Relaxed structures: Im-3m Na(100) on Im-3m Mo(100)

5 cells of Na(100) on 9 of Mo(100), with [012] along [001]; the film is strained by +1.0% and +1.0% in the plane and −0.8% along its normal. The learned potential PET-MAD placed the film on the substrate, for up to three pairs of terminations. DFT then relaxed up to 6 Å on each side of the interface, with the rest of the substrate held and the rest of the film rigid, and the same atoms of each slab alone.

The interface (Mo72Na30), relaxed in r2SCAN+rVV10:
102
Lattice="9.4465 0 0 0 9.4465 0 0 0 35.84" pbc="T T F"
Mo 1.584 1.579 6.556
Mo 4.733 1.579 6.556
Mo 7.882 1.579 6.556
Mo 1.584 4.728 6.556
Mo 4.733 4.728 6.556
Mo 7.882 4.728 6.556
Mo 1.584 7.877 6.556
Mo 4.733 7.877 6.556
Mo 7.882 7.877 6.556
Mo 0.003 0 7.908
Mo 3.152 0 7.908
Mo 6.301 0 7.908
Mo 0.003 3.149 7.908
Mo 3.152 3.149 7.908
Mo 6.301 3.149 7.908
Mo 0.003 6.298 7.908
Mo 3.152 6.298 7.908
Mo 6.301 6.298 7.908
Mo 1.577 1.576 9.568
Mo 4.725 1.576 9.568
Mo 7.874 1.576 9.568
Mo 1.577 4.724 9.568
Mo 4.725 4.724 9.568
Mo 7.874 4.724 9.568
Mo 1.577 7.873 9.568
Mo 4.725 7.873 9.568
Mo 7.874 7.873 9.568
Mo 0 0 11.101
Mo 3.149 0 11.101
Mo 6.298 0 11.101
Mo 0 3.149 11.101
Mo 3.149 3.149 11.101
Mo 6.298 3.149 11.101
Mo 0 6.298 11.101
Mo 3.149 6.298 11.101
Mo 6.298 6.298 11.101
Mo 1.577 1.578 12.691
Mo 4.721 1.573 12.691
Mo 7.871 1.575 12.707
Mo 1.572 4.721 12.692
Mo 4.722 4.722 12.711
Mo 7.872 4.725 12.689
Mo 1.574 7.871 12.705
Mo 4.725 7.873 12.688
Mo 7.869 7.87 12.689
Mo 0 0.002 14.201
Mo 6.3 0.006 14.232
Mo 9.443 3.145 14.231
Mo 3.154 3.155 14.232
Mo 6.295 3.15 14.204
Mo 0.004 6.302 14.232
Mo 3.15 6.297 14.204
Mo 6.292 6.293 14.232
Mo 3.145 9.445 14.229
Mo 1.54 1.541 15.815
Mo 4.752 1.607 15.814
Mo 7.841 4.692 15.804
Mo 1.606 4.757 15.813
Mo 4.69 7.842 15.804
Mo 7.903 7.905 15.806
Mo 7.874 1.574 15.893
Mo 4.722 4.724 15.902
Mo 1.571 7.874 15.891
Mo 6.321 3.142 17.201
Mo 3.132 6.326 17.203
Mo 0.001 9.441 17.203
Mo 3.348 0.175 17.288
Mo 2.952 2.958 17.279
Mo 0.183 3.36 17.292
Mo 9.236 6.098 17.302
Mo 6.501 6.499 17.291
Mo 6.097 9.247 17.293
Na 4.722 4.722 19.385
Na 7.914 1.596 19.482
Na 1.542 7.876 19.516
Na 4.774 1.581 19.833
Na 1.593 1.533 19.858
Na 1.572 4.796 19.866
Na 4.691 7.837 19.913
Na 7.837 7.931 19.893
Na 7.839 4.696 19.957
Na 3.453 3.513 22.496
Na 5.799 5.713 22.791
Na 0.221 2.865 22.873
Na 6.634 0.947 22.986
Na 9.153 6.921 23.037
Na 3.002 8.89 23.021
Na 0.236 0.247 25.302
Na 4.015 2.136 25.302
Na 7.793 4.025 25.302
Na 2.126 5.915 25.302
Na 5.904 7.804 25.302
Na 6.837 1.177 27.366
Na 1.169 3.066 27.366
Na 4.947 4.955 27.366
Na 8.726 6.844 27.366
Na 3.058 8.734 27.366
Na 0.225 0.236 29.437
Na 4.003 2.125 29.437
Na 7.782 4.014 29.437
Na 2.114 5.904 29.437
Na 5.892 7.793 29.437

The strained slab of Im-3m Na(100) alone (Na30), relaxed in r2SCAN+rVV10:
30
Lattice="9.4465 0 0 0 9.4465 0 0 0 24" pbc="T T F"
Na 6.817 1.265 6.824
Na 1.149 3.155 6.824
Na 4.928 5.044 6.824
Na 8.706 6.933 6.824
Na 3.038 8.823 6.824
Na 0.203 0.324 8.948
Na 3.982 2.214 8.948
Na 7.76 4.103 8.948
Na 2.092 5.992 8.948
Na 5.871 7.881 8.948
Na 6.816 1.267 10.983
Na 1.148 3.156 10.983
Na 4.927 5.046 10.983
Na 8.706 6.935 10.983
Na 3.038 8.824 10.983
Na 0.205 0.323 13.041
Na 3.984 2.212 13.041
Na 7.763 4.101 13.041
Na 2.095 5.991 13.041
Na 5.873 7.88 13.041
Na 6.806 1.253 15.104
Na 1.138 3.142 15.104
Na 4.917 5.031 15.104
Na 8.695 6.921 15.104
Na 3.027 8.81 15.104
Na 0.194 0.312 17.176
Na 3.972 2.201 17.176
Na 7.751 4.091 17.176
Na 2.083 5.98 17.176
Na 5.861 7.869 17.176
